Relaxed point defects in HgZn3Se4 (Pmn21)

Each is one defect in a periodic cell, named by the atoms that it adds and removes. Nearby atoms may have rearranged, and its site needn't be the most stable one. Unless it was free, the lattice is the bulk crystal's, which may come from another functional.

O in place of one Se atom (Hg6OSe23Zn18), relaxed in r2SCAN+rVV10:
48
Lattice="0 7.0309 -6.6899 8.1273 0 -6.6899 -8.1273 -7.0309 -6.6899" pbc="T T T"
Se 0.011 1.199 -17.395
Zn 0.05 -1.155 -16.671
Se 2.139 2.445 -14.442
Se 0.042 -1.352 -14.21
Se -4.075 -1.133 -14.059
Zn 4.021 1.213 -13.483
Zn -2.038 -2.343 -13.384
Zn -4.097 1.214 -13.37
Hg 0.001 1.213 -13.414
Zn 6.105 4.641 -13.405
Hg -0.038 -5.895 -13.346
Zn 1.934 -2.424 -12.972
O 1.719 -2.526 -11.037
Se 4.037 1.381 -11.002
Se 1.93 4.625 -10.97
Se -4.105 -5.661 -10.942
Se -6.189 -2.368 -10.93
Se -1.909 -2.346 -10.937
Se -4.126 1.419 -10.935
Se 6.246 4.68 -10.949
Se 0.052 1.015 -10.756
Zn 1.976 -4.294 -10.256
Zn 0.293 -1.458 -10.255
Zn -2.046 -4.632 -10.089
Zn -1.993 2.282 -10.112
Zn 1.977 2.359 -10.06
Zn 6.095 2.404 -10.08
Zn -6.132 -4.615 -9.99
Hg 4.343 -0.996 -9.971
Hg 4.077 5.904 -10.017
Hg -4.07 -1.083 -9.913
Se 0.032 -1.37 -7.734
Se -2.15 2.375 -7.651
Se -2.19 -4.632 -7.628
Se 2.126 2.398 -7.618
Se 5.957 2.41 -7.623
Se 0.001 5.676 -7.611
Se -6.017 -4.583 -7.529
Se 4.051 -1.15 -7.379
Se -4.16 -1.18 -7.248
Zn -2.032 -2.337 -6.81
Zn 1.993 -2.398 -6.726
Hg -0.015 1.095 -6.702
Zn 4.049 1.223 -6.701
Zn 2.042 4.664 -6.693
Se -1.883 -2.447 -4.326
Se -0.01 1.137 -4.034
Zn 0.013 -1.212 -3.365

O in place of one Se atom (Hg6OSe23Zn18, charge +2), relaxed in r2SCAN+rVV10:
48
Lattice="0 7.0309 -6.6899 8.1273 0 -6.6899 -8.1273 -7.0309 -6.6899" pbc="T T T"
Se 0.031 0.879 -17.501
Zn 0.07 -1.42 -16.77
Se 2.108 2.504 -14.506
Se 0.071 -1.254 -14.334
Se -3.943 -1.182 -13.978
Hg -0.062 -6.035 -13.474
Zn -1.871 -2.408 -13.541
Hg 0.01 1.291 -13.467
Zn -4.022 1.173 -13.41
Zn 3.943 1.236 -13.442
Zn 6.104 4.607 -13.414
Zn 1.78 -2.557 -13.236
O 1.014 -3.01 -11.381
Se -0.8 -2.714 -11.143
Se -6.07 -2.466 -10.968
Se 3.995 1.441 -10.997
Se -4.132 1.515 -10.976
Se 6.213 4.607 -10.977
Se 2.01 4.7 -10.982
Se -3.974 -5.603 -10.907
Se -0.029 1.318 -10.797
Zn 1.798 -4.564 -10.305
Zn -1.83 -4.831 -10.055
Zn 6.093 2.379 -10.079
Zn -6.048 -4.685 -9.985
Zn -2.076 2.48 -10.019
Zn 2.017 2.482 -9.998
Hg 4.159 5.964 -9.972
Hg 4.452 -0.81 -9.854
Zn -0.257 -0.785 -9.792
Hg -4.595 -0.719 -9.696
Se -2.177 -4.576 -7.662
Se -6 -4.724 -7.559
Se -2.21 2.342 -7.61
Se 2.155 2.369 -7.588
Se 5.975 2.359 -7.632
Se 0.037 5.548 -7.647
Se -0.026 -1.245 -7.504
Se 4.087 -1.121 -7.327
Se -4.251 -1.189 -7.148
Zn -2.09 -2.319 -6.764
Zn 2.046 -2.358 -6.74
Zn 2.124 4.643 -6.738
Zn 4.071 1.229 -6.64
Hg -0.029 1.289 -6.56
Se -1.919 -2.335 -4.307
Se 0.022 1.155 -3.959
Zn 0.065 -1.212 -3.391

O in place of one Se atom (Hg6OSe23Zn18, charge -2), loosely relaxed in r2SCAN+rVV10:
48
Lattice="0 7.0309 -6.6899 8.1273 0 -6.6899 -8.1273 -7.0309 -6.6899" pbc="T T T"
Se -0.006 1.141 -17.383
Zn 0.039 -1.176 -16.676
Se 2.203 2.52 -14.463
Se 0.036 -1.257 -14.239
Se -4.026 -1.111 -14.066
Zn -4.032 1.239 -13.372
Hg 0.108 1.321 -13.366
Zn 4.052 1.271 -13.404
Zn 6.133 4.655 -13.385
Hg 0.003 -5.875 -13.323
Zn -1.985 -2.305 -13.343
Zn 1.9 -2.472 -13.137
O 1.207 -2.95 -11.413
Se 4.123 1.363 -10.979
Se 1.917 4.667 -10.951
Se -4.036 -5.616 -10.907
Se -6.165 -2.349 -10.948
Se -1.867 -2.266 -10.904
Se -4.093 1.418 -10.938
Se 6.276 4.656 -10.925
Se 0.066 1.069 -10.739
Zn 1.986 -4.335 -10.322
Zn 0.506 -1.485 -10.285
Zn -1.959 2.443 -10.171
Zn -6.112 -4.622 -10.06
Zn -1.984 -4.555 -10.082
Hg 3.226 -1.365 -10.077
Zn 2.085 2.364 -10.131
Zn 6.107 2.379 -10.075
Hg 4.094 5.909 -10.059
Hg -4.027 -1.087 -9.876
Se 0.076 -1.384 -7.73
Se -2.119 2.392 -7.674
Se -5.971 -4.642 -7.619
Se -2.132 -4.584 -7.612
Se 2.195 2.407 -7.636
Se 6.014 2.456 -7.595
Se 0.041 5.687 -7.607
Se 4.178 -1.086 -7.286
Se -4.146 -1.162 -7.236
Hg 0.02 1.099 -6.769
Zn -1.969 -2.307 -6.678
Zn 2.136 -2.285 -6.713
Zn 4.122 1.23 -6.67
Zn 2.082 4.672 -6.719
Se -2.03 -2.276 -4.254
Se 0.021 1.149 -4.073
Zn -0.054 -1.215 -3.383

O in place of one Se atom (Hg6OSe23Zn18, charge -1, atomic moments summing to 0.7 μB), loosely relaxed in r2SCAN+rVV10:
48
Lattice="0 7.0309 -6.6899 8.1273 0 -6.6899 -8.1273 -7.0309 -6.6899" pbc="T T T"
Se 0.021 1.196 -17.403
Zn 0.058 -1.154 -16.68
Se 2.171 2.477 -14.431
Se 0.047 -1.314 -14.221
Se -4.05 -1.109 -14.073
Hg -0.034 -5.875 -13.361
Zn -2.021 -2.329 -13.395
Zn -4.067 1.231 -13.375
Hg 0.043 1.255 -13.396
Zn 4.049 1.25 -13.426
Zn 6.088 4.673 -13.414
Zn 1.952 -2.41 -13.044
O 1.61 -2.593 -11.118
Se -1.915 -2.333 -10.95
Se 4.073 1.342 -10.98
Se 1.926 4.656 -10.953
Se -4.085 -5.647 -10.941
Se -6.167 -2.344 -10.949
Se -4.095 1.437 -10.939
Se 6.272 4.676 -10.949
Se 0.067 1.03 -10.748
Zn 1.984 -4.312 -10.252
Zn 0.278 -1.436 -10.253
Hg 3.715 -1.39 -10.179
Zn -2.029 -4.618 -10.103
Zn -1.955 2.371 -10.137
Zn 2.047 2.365 -10.102
Zn 6.08 2.391 -10.089
Hg 4.092 5.902 -10.051
Zn -6.112 -4.599 -10.016
Hg -4.056 -1.054 -9.893
Se 0.078 -1.37 -7.731
Se -2.135 2.397 -7.663
Se -5.994 -4.585 -7.556
Se -2.162 -4.621 -7.644
Se 2.152 2.416 -7.633
Se 5.965 2.432 -7.622
Se 0.015 5.694 -7.603
Se 4.094 -1.112 -7.385
Se -4.122 -1.167 -7.253
Zn -1.97 -2.34 -6.76
Zn 2.093 -2.336 -6.705
Hg -0.004 1.111 -6.724
Zn 4.061 1.214 -6.706
Zn 2.067 4.679 -6.719
Se -1.883 -2.383 -4.322
Se 0.011 1.164 -4.044
Zn -0.012 -1.187 -3.363
